Relaxed structures: RuO2 on BAs(001)

The contact is strained to fit the semiconductor's face, in one or more orientations, and the learned potential PET-MAD chose the terminations. DFT then relaxed each cell, with the semiconductor's middle held.

A periodic cell with two interfaces (As60B66O73Ru29), relaxed in r2SCAN:
228
Lattice="3.3845 6.769 0 -6.769 6.769 0 0.1669 -3.4108 41.3402" pbc="T T T"
As 0 1.692 0.598
As -3.385 5.077 0.598
As 0 5.077 0.598
As -3.385 8.461 0.598
As 0 8.461 0.598
As -3.385 11.846 0.598
B -1.692 1.692 1.795
B -5.077 5.077 1.795
B -1.692 5.077 1.795
B 1.692 5.077 1.795
B -5.077 8.461 1.795
B -1.692 8.461 1.795
As -1.692 3.385 2.991
As 1.692 3.384 2.991
As -5.077 6.769 2.991
As -1.692 6.769 2.991
As 1.692 6.769 2.991
As -1.692 10.154 2.991
B 0.005 -0.007 4.205
B -3.389 3.396 4.179
B 0.003 3.371 4.183
B -3.398 6.782 4.197
B 0.002 6.766 4.183
B -3.39 10.161 4.191
As 0.018 1.688 5.4
As -3.417 5.084 5.387
As 0.008 5.057 5.367
As -3.404 8.488 5.395
As -0.002 8.475 5.359
As -3.389 11.835 5.414
B -1.696 1.663 6.545
B -1.699 5.087 6.508
B -1.699 8.525 6.543
B 1.681 5.025 6.603
B -5.102 5.096 6.648
B -5.071 8.468 6.653
As -1.688 6.821 7.634
As -1.718 3.378 7.673
As 1.674 6.723 7.745
As 1.68 3.377 7.914
As -5.1 6.79 7.875
As -1.693 10.16 7.857
B -0.055 6.831 8.84
B -3.328 3.364 8.946
B -3.256 6.729 8.913
B -0.111 0.015 9.043
B -0.128 3.33 8.978
B -3.348 10.191 9.184
As -0.444 5.137 9.916
As -3.034 5.072 10.134
As 0.203 8.439 10.13
As -0.58 1.697 10.205
As -3.291 8.326 10.253
As -3.33 11.964 10.409
O -4.84 7.468 10.916
O 0.512 5.421 11.381
B -5.004 6.226 11.425
O 1.507 3.176 11.469
B 1.636 4.584 11.665
B -2.273 8.312 12.121
O -4.64 5.964 12.777
O -2.461 7.112 12.847
O -1.908 9.395 12.818
B 1.306 3.037 12.9
B -3.237 5.927 12.997
O -2.451 2.091 13.143
O 1.876 4.496 13.105
B -1.111 1.914 13.232
O -0.188 3.01 13.248
O -0.638 0.637 13.492
O -2.664 4.842 13.517
O -4.76 8.794 13.602
Ru -3.534 3.127 14.417
Ru -5.666 7.25 14.51
Ru -2.927 8.624 14.535
Ru -0.868 4.564 14.56
Ru 1.751 5.867 14.579
O 0.169 -1.031 15.319
O -1.117 8.475 15.289
O -3.898 7.164 15.366
O -1.898 3.163 15.457
O 0.825 4.433 15.453
O -4.244 4.4 15.708
O 0.5 1.681 15.837
O -1.52 5.815 15.804
O 1.216 7.157 15.848
O -3.517 9.843 15.821
Ru 1.482 3.15 16.743
Ru -3.272 5.863 16.692
Ru -0.555 7.255 16.717
Ru -2.57 11.29 16.712
Ru -1.231 1.839 16.754
O -2.989 1.945 17.634
O 2.436 4.631 17.614
O -5.026 6.015 17.598
O -2.316 7.357 17.589
O -0.255 3.286 17.657
O -0.623 0.585 18.089
O -2.654 4.642 18.073
O 0.05 6.007 18.083
O -4.664 8.701 18.085
O -1.946 10.071 18.082
Ru -3.594 3.183 18.998
Ru -0.9 4.534 18.989
Ru 1.802 5.882 18.979
Ru -5.628 7.243 18.975
Ru -2.916 8.591 18.977
O 0.172 -1.004 19.849
O -1.84 3.038 19.877
O 0.852 4.402 19.872
O -3.874 7.12 19.859
O -1.154 8.466 19.876
O -4.221 4.427 20.34
O -1.513 5.767 20.34
O 0.526 1.674 20.361
O 1.196 7.088 20.377
O -3.54 9.826 20.351
Ru 1.459 3.178 21.239
Ru -5.978 4.555 21.216
Ru -3.275 5.919 21.217
Ru -0.568 7.228 21.248
Ru -1.224 1.808 21.253
O -2.979 1.921 22.108
O 2.414 4.682 22.076
O -5.025 6.058 22.08
O -2.326 7.394 22.122
O -0.333 3.296 22.154
O -2.672 4.672 22.537
O -1.971 10.101 22.611
O -0.621 0.592 22.703
O 0.041 5.998 22.677
O -4.711 8.778 22.654
Ru 1.182 0.438 23.499
Ru -3.548 3.175 23.46
Ru -0.94 4.502 23.535
Ru 1.829 5.8 23.489
Ru -2.924 8.639 23.525
O 0.23 -1.095 24.32
O 0.868 4.329 24.339
O -1.206 8.636 24.259
O -1.885 2.876 24.425
O -3.802 7.157 24.406
O -4.183 4.519 24.772
O -1.663 5.55 24.863
O -3.552 9.823 24.995
O 0.632 1.403 25.309
O 1.393 6.71 25.376
Ru -5.882 4.532 25.722
Ru -3.221 5.952 25.728
Ru 1.416 3.254 25.788
Ru -1.368 1.84 25.872
B -1.231 -0.622 26.366
O -5.07 6.255 26.53
B 0.91 0.636 26.601
O 2.387 4.834 26.595
O -0.49 3.476 26.669
O -3.053 2.013 26.869
B -3.598 3.231 27.013
O -4.941 3.464 27.04
O -0.481 0.356 27.098
O -2.703 4.367 27.098
B -1.286 4.425 27.202
O -2.529 7.131 27.229
O 1.528 1.76 27.457
O -0.78 5.56 27.772
B -1.606 6.632 28.02
B 1.758 1.781 28.768
O 1.867 5.2 29.308
As -1.518 2.99 29.883
As -4.92 6.753 29.868
As -4.885 3.047 29.961
As 1.878 3.483 30.016
As -1.516 7.281 30.016
As -1.512 0.049 30.184
B -3.171 3.269 31.145
B 0.113 3.325 31.135
B -3.245 6.843 31.113
B 0.239 0.003 31.216
B 0.124 6.79 31.222
B -3.171 10.111 31.182
As 0.119 5.04 32.332
As -3.193 5.053 32.261
As 0.209 -1.723 32.356
As -3.193 1.675 32.45
As 0.189 1.672 32.406
As -3.247 8.45 32.408
B -4.868 5.047 33.533
B -1.548 5.05 33.54
B 1.857 5.051 33.523
B -1.502 1.671 33.609
B 1.863 1.67 33.606
B -1.537 8.443 33.591
As -1.517 -0.041 34.758
As -4.897 3.371 34.76
As -1.528 3.372 34.766
As 1.857 3.376 34.76
As -4.897 6.728 34.758
As -1.531 6.735 34.754
B 0.175 -0.042 35.955
B -3.215 3.363 35.966
B 0.167 3.374 35.96
B -3.214 6.738 35.962
B 0.168 6.737 35.952
B -3.214 10.14 35.954
As -3.217 1.665 37.148
As 0.168 1.666 37.143
As -3.216 8.439 37.146
As 0.168 -1.719 37.157
As -3.217 5.05 37.157
As 0.167 5.054 37.156
B -1.525 1.666 38.349
B 1.859 1.666 38.349
B -4.91 5.05 38.349
B -1.525 5.05 38.349
B 1.859 5.05 38.349
B -1.525 8.435 38.349
As -1.525 -0.026 39.545
As -4.91 3.358 39.545
As -1.525 3.358 39.545
As 1.859 3.358 39.545
As -4.91 6.743 39.545
As -1.525 6.743 39.545
B 0.167 -0.026 40.742
B -3.218 3.358 40.742
B 0.167 3.358 40.742
B -3.218 6.743 40.742
B 0.167 6.743 40.742
B -3.218 10.127 40.742
